Relaxed structures: Pm-3n V3Sn(100) on P41212 SiO2(001)

1 cell of V3Sn(100) on 1 of SiO2(001), with [001] along [100]; the film is strained by +0.5% and +0.5% in the plane and −0.3% along its normal. The learned potential PET-MAD placed the film on the substrate, for up to three pairs of terminations. DFT then relaxed up to 6 Å on each side of the interface, with the rest of the substrate held and the rest of the film rigid, and the same atoms of each slab alone.

The interface (22 O, 11 Si, 5 Sn and 15 V atoms), relaxed in r2SCAN+rVV10:
53
Lattice="4.9536 0 0 0 4.9536 0 0 0 43.2" pbc="T T F"
O 3.043 1.301 6.519
Si 1.907 0.943 7.445
O 1.261 4.457 7.745
O 1.221 1.936 8.517
Si 1.504 3.454 8.992
O 3.039 3.633 9.464
O 0.56 3.786 10.252
Si 3.986 3.989 10.72
O 3.769 0.571 11.163
O 3.651 3.046 11.984
Si 3.441 1.513 12.434
O 1.908 1.302 12.884
O 4.385 1.174 13.698
Si 0.964 0.964 14.148
O 1.174 4.385 14.598
O 1.302 1.908 15.412
Si 1.513 3.441 15.862
O 3.046 3.651 16.311
O 0.569 3.779 17.125
Si 3.989 3.989 17.575
O 3.779 0.569 18.025
O 3.651 3.046 18.839
Si 3.441 1.513 19.289
O 1.899 1.348 19.736
O 4.375 1.123 20.544
Si 0.963 0.95 20.989
O 1.28 4.374 21.396
O 1.223 1.896 22.273
Si 1.486 3.433 22.689
O 2.955 3.567 23.295
O 0.429 3.904 23.841
Si 3.968 3.235 24.543
O 4.202 1.586 24.596
V 0.507 0.32 25.505
V 3.786 1.56 26.568
Sn 1.34 2.829 26.743
V 3.806 4.085 26.885
V 1.25 0.352 27.883
Sn 3.716 0.525 29.195
V 0 2.999 29.159
V 2.468 2.974 29.259
V 1.238 0.464 30.408
V 3.653 1.723 31.645
Sn 1.18 2.955 31.646
V 3.655 4.186 31.643
V 1.222 0.481 32.884
Sn 3.701 0.471 33.998
V 2.46 2.95 34.116
V 4.933 2.952 34.194
V 1.234 0.485 35.39
V 3.789 1.596 36.379
V 3.787 4.333 36.395
Sn 1.311 2.962 36.733

The slab of P41212 SiO2(001) alone (22 O and 11 Si atoms), relaxed in r2SCAN+rVV10:
33
Lattice="4.9536 0 0 0 4.9536 0 0 0 32" pbc="T T F"
O 3.043 1.301 6.658
Si 1.907 0.943 7.584
O 1.261 4.457 7.883
O 1.221 1.936 8.655
Si 1.504 3.454 9.13
O 3.039 3.633 9.603
O 0.56 3.786 10.391
Si 3.986 3.989 10.858
O 3.769 0.571 11.302
O 3.651 3.046 12.123
Si 3.441 1.513 12.573
O 1.908 1.302 13.023
O 4.385 1.174 13.837
Si 0.964 0.964 14.287
O 1.174 4.385 14.736
O 1.302 1.908 15.55
Si 1.513 3.441 16
O 3.046 3.651 16.45
O 0.569 3.779 17.264
Si 3.989 3.989 17.714
O 3.779 0.569 18.164
O 3.651 3.046 18.978
Si 3.441 1.513 19.428
O 1.904 1.286 19.865
O 4.383 1.19 20.698
Si 0.966 0.968 21.14
O 1.156 4.395 21.613
O 1.335 1.923 22.383
Si 1.497 3.452 22.876
O 3.012 3.755 23.348
O 0.49 3.679 24.118
Si 4.002 3.033 24.399
O 3.635 1.85 25.263

The strained slab of Pm-3n V3Sn(100) alone (5 Sn and 15 V atoms), relaxed in r2SCAN+rVV10:
20
Lattice="4.9536 0 0 0 4.9536 0 0 0 25.6" pbc="T T F"
V 0.581 0.421 7.254
Sn 1.287 2.898 8.106
V 3.744 4.182 8.445
V 3.743 1.624 8.452
V 1.163 0.418 9.46
V 4.908 2.903 10.672
Sn 3.657 0.427 10.848
V 2.416 2.904 10.794
V 1.19 0.423 12.029
V 3.585 1.672 13.232
Sn 1.112 2.903 13.232
V 3.588 4.134 13.23
V 1.155 0.429 14.47
Sn 3.633 0.42 15.584
V 2.393 2.898 15.703
V 4.866 2.9 15.781
V 1.167 0.434 16.977
V 3.722 1.545 17.966
V 3.72 4.281 17.982
Sn 1.244 2.911 18.32

The interface (22 O, 11 Si, 5 Sn and 15 V atoms), relaxed in r2SCAN+rVV10:
53
Lattice="4.9536 0 0 0 4.9536 0 0 0 43.2" pbc="T T F"
O 4.165 1.311 6.703
Si 0.475 0.944 7.448
O 1.103 4.433 7.615
O 1.343 1.916 8.383
Si 1.529 3.457 8.833
O 3.064 3.668 9.271
O 0.587 3.775 10.113
Si 4 3.99 10.546
O 3.791 0.576 10.984
O 3.651 3.046 11.804
Si 3.441 1.513 12.254
O 1.908 1.302 12.703
O 4.385 1.174 13.517
Si 0.964 0.964 13.967
O 1.174 4.385 14.417
O 1.302 1.908 15.231
Si 1.513 3.441 15.681
O 3.046 3.651 16.131
O 0.569 3.779 16.945
Si 3.989 3.989 17.395
O 3.779 0.569 17.845
O 3.651 3.046 18.659
Si 3.441 1.513 19.109
O 1.9 1.367 19.566
O 4.376 1.097 20.357
Si 0.963 0.939 20.808
O 1.315 4.364 21.195
O 1.183 1.888 22.103
Si 1.573 3.412 22.476
O 3.121 3.425 22.926
O 0.61 3.973 23.684
Si 4.018 3.581 24.313
O 3.447 0.127 24.916
V 1.533 0.122 25.435
V 3.699 1.409 26.484
Sn 1.226 2.574 26.554
V 3.706 3.819 26.651
V 1.324 0.107 27.693
Sn 3.808 0.204 29.001
V 0.073 2.666 29.038
V 2.538 2.668 28.957
V 1.342 0.16 30.251
V 3.798 1.413 31.447
Sn 1.325 2.645 31.448
V 3.801 3.876 31.446
V 1.368 0.171 32.686
Sn 3.846 0.161 33.8
V 2.606 2.64 33.919
V 0.125 2.642 33.997
V 1.38 0.175 35.193
V 3.935 1.286 36.182
V 3.933 4.023 36.198
Sn 1.456 2.653 36.536

The slab of P41212 SiO2(001) alone (22 O and 11 Si atoms), relaxed in r2SCAN+rVV10:
33
Lattice="4.9536 0 0 0 4.9536 0 0 0 32" pbc="T T F"
O 4.165 1.311 7.013
Si 0.475 0.944 7.758
O 1.103 4.433 7.925
O 1.343 1.916 8.694
Si 1.529 3.457 9.144
O 3.064 3.668 9.581
O 0.587 3.775 10.423
Si 4 3.99 10.856
O 3.791 0.576 11.294
O 3.651 3.046 12.114
Si 3.441 1.513 12.564
O 1.908 1.302 13.014
O 4.385 1.174 13.828
Si 0.964 0.964 14.277
O 1.174 4.385 14.727
O 1.302 1.908 15.541
Si 1.513 3.441 15.991
O 3.046 3.651 16.441
O 0.569 3.779 17.255
Si 3.989 3.989 17.705
O 3.779 0.569 18.155
O 3.651 3.046 18.969
Si 3.441 1.513 19.419
O 1.902 1.312 19.859
O 4.378 1.154 20.683
Si 0.966 0.958 21.125
O 1.19 4.373 21.561
O 1.282 1.9 22.393
Si 1.501 3.429 22.844
O 3.043 3.602 23.292
O 0.526 3.857 24.06
Si 4.013 4.483 24.22
O 3.641 0.812 24.927

The interface (22 O, 11 Si, 5 Sn and 15 V atoms), relaxed in r2SCAN+rVV10:
53
Lattice="4.9536 0 0 0 4.9536 0 0 0 44.8" pbc="T T F"
O 4.165 1.311 7.053
Si 0.475 0.944 7.798
O 1.103 4.433 7.965
O 1.343 1.916 8.733
Si 1.529 3.457 9.184
O 3.064 3.668 9.621
O 0.587 3.775 10.463
Si 4 3.99 10.896
O 3.791 0.576 11.334
O 3.651 3.046 12.154
Si 3.441 1.513 12.604
O 1.908 1.302 13.054
O 4.385 1.174 13.868
Si 0.964 0.964 14.317
O 1.174 4.385 14.767
O 1.302 1.908 15.581
Si 1.513 3.441 16.031
O 3.046 3.651 16.481
O 0.569 3.779 17.295
Si 3.989 3.989 17.745
O 3.779 0.569 18.195
O 3.651 3.046 19.009
Si 3.441 1.513 19.459
O 1.901 1.315 19.901
O 4.378 1.15 20.722
Si 0.964 0.941 21.16
O 1.211 4.355 21.576
O 1.279 1.877 22.437
Si 1.461 3.421 22.871
O 2.96 3.628 23.423
O 0.457 3.807 24.063
Si 3.922 3.81 24.716
O 3.709 0.344 25.459
V 3.624 1.628 26.878
Sn 1.162 2.861 26.924
V 3.602 4.115 27.106
V 1.236 0.4 28.173
Sn 3.705 0.525 29.403
V 2.471 2.982 29.379
V 4.917 2.993 29.431
V 1.228 0.461 30.6
Sn 1.247 2.95 31.849
V 3.722 1.723 31.85
V 3.727 4.184 31.851
V 1.248 0.474 33.055
Sn 3.724 0.472 34.245
V 0.006 2.948 34.296
V 2.488 2.948 34.298
V 1.249 0.473 35.608
V 3.723 1.546 36.713
V 3.723 4.365 36.72
Sn 1.245 2.951 36.87
V 1.244 0.473 37.775

The strained slab of Pm-3n V3Sn(100) alone (5 Sn and 15 V atoms), relaxed in r2SCAN+rVV10:
20
Lattice="4.9536 0 0 0 4.9536 0 0 0 24" pbc="T T F"
Sn 1.186 2.893 6.354
V 3.668 1.886 6.915
V 3.658 3.91 6.912
V 1.185 0.417 7.827
V 2.379 2.897 9.035
V 4.945 2.897 9.035
Sn 3.662 0.42 9.171
V 1.185 0.418 10.313
V 3.659 1.667 11.564
Sn 1.184 2.895 11.563
V 3.664 4.128 11.565
V 1.185 0.419 12.769
Sn 3.661 0.417 13.959
V 2.425 2.892 14.012
V 4.897 2.892 14.009
V 1.187 0.418 15.322
V 3.66 1.491 16.426
V 3.66 4.309 16.434
Sn 1.182 2.895 16.584
V 1.181 0.418 17.489
